Relaxed crystal structures

AuGeP (R3m), relaxed in r2SCAN:
{"group": "R3m", "cell": {"a": 3.599, "c": 17.492}, "sites": [["Au", "3a", 0, 0, 0], ["Ge", "3a", 0, 0, 0.1384], ["P", "3a", 0, 0, 0.8667]]}

AuSiP (P63mc), relaxed in r2SCAN:
{"group": "P6_3mc", "cell": {"a": 3.501, "c": 11.492}, "sites": [["Au", "2b", "1/3", "2/3", 0], ["Si", "2b", "1/3", "2/3", 0.2031], ["P", "2b", "1/3", "2/3", 0.7933]]}

AgAu3Si4P4 (P63mc), relaxed in r2SCAN:
{"group": "P6_3mc", "cell": {"a": 6.987, "c": 11.577}, "sites": [["Ag", "2b", "1/3", "2/3", 0], ["Au", "6c", 0.8387, 0.1613, 0.0016], ["Si", "2b", "1/3", "2/3", 0.2073], ["Si", "6c", 0.8343, 0.1657, 0.2038], ["P", "2b", "1/3", "2/3", 0.7909], ["P", "6c", 0.834, 0.166, 0.796]]}

Au3Si4P4H (P63mc), relaxed in r2SCAN:
{"group": "P6_3mc", "cell": {"a": 7.019, "c": 11.413}, "sites": [["H", "2b", "1/3", "2/3", 0.0752], ["Au", "6c", 0.8278, 0.1722, -0.0099], ["Si", "2b", "1/3", "2/3", 0.2052], ["Si", "6c", 0.8258, 0.1742, 0.1945], ["P", "2b", "1/3", "2/3", 0.7994], ["P", "6c", 0.8362, 0.1638, 0.7819]]}

Au3Si4P4H (P3m1), relaxed in r2SCAN:
{"group": "P3m1", "cell": {"a": 3.507, "c": 21.723}, "sites": [["H", "1a", 0, 0, 0], ["Si", "1a", 0, 0, 0.068], ["P", "1b", "1/3", "2/3", 0.1134], ["Au", "1b", "1/3", "2/3", 0.2232], ["Si", "1b", "1/3", "2/3", 0.331], ["P", "1c", "2/3", "1/3", 0.378], ["Au", "1c", "2/3", "1/3", 0.4877], ["Si", "1c", "2/3", "1/3", 0.5955], ["P", "1a", 0, 0, 0.6427], ["Au", "1a", 0, 0, 0.7525], ["Si", "1a", 0, 0, 0.8606], ["P", "1b", "1/3", "2/3", 0.9086]]}

Au3Si4P4H (R3m), relaxed in r2SCAN:
{"group": "R3m", "cell": {"a": 7.017, "c": 17.14}, "sites": [["H", "3a", 0, 0, 0.0501], ["Au", "9b", 0.5068, 0.4932, 0.9913], ["Si", "3a", 0, 0, 0.1368], ["Si", "9b", 0.5076, 0.4924, 0.1273], ["P", "3a", 0, 0, 0.8642], ["P", "9b", 0.5038, 0.4962, 0.8526]]}

Au3Si4P4H (Cmc21), relaxed in r2SCAN:
{"group": "Cmc2_1", "cell": {"a": 7.019, "b": 12.151, "c": 11.463}, "sites": [["H", "4a", 0, 0.0819, 0.083], ["Au", "4a", 0, 0.5807, -0.006], ["Au", "8b", 0.2466, 0.3348, -0.0058], ["Si", "4a", 0, 0.0786, 0.2126], ["Si", "4a", 0, 0.5819, 0.1969], ["Si", "8b", 0.2542, 0.3368, 0.1977], ["P", "4a", 0, 0.0864, 0.7995], ["P", "4a", 0, 0.5835, 0.7877], ["P", "8b", 0.2468, 0.3316, 0.7867]]}

Au3Si4P4H (R3m), relaxed in PBEsol:
{"group": "R3m", "cell": {"a": 6.96, "c": 17.047}, "sites": [["H", "3a", 0, 0, 0.0485], ["Au", "9b", 0.5153, 0.4847, 0.9906], ["Si", "3a", 0, 0, 0.1367], ["Si", "9b", 0.5103, 0.4897, 0.1272], ["P", "3a", 0, 0, 0.8688], ["P", "9b", 0.505, 0.495, 0.8527]]}
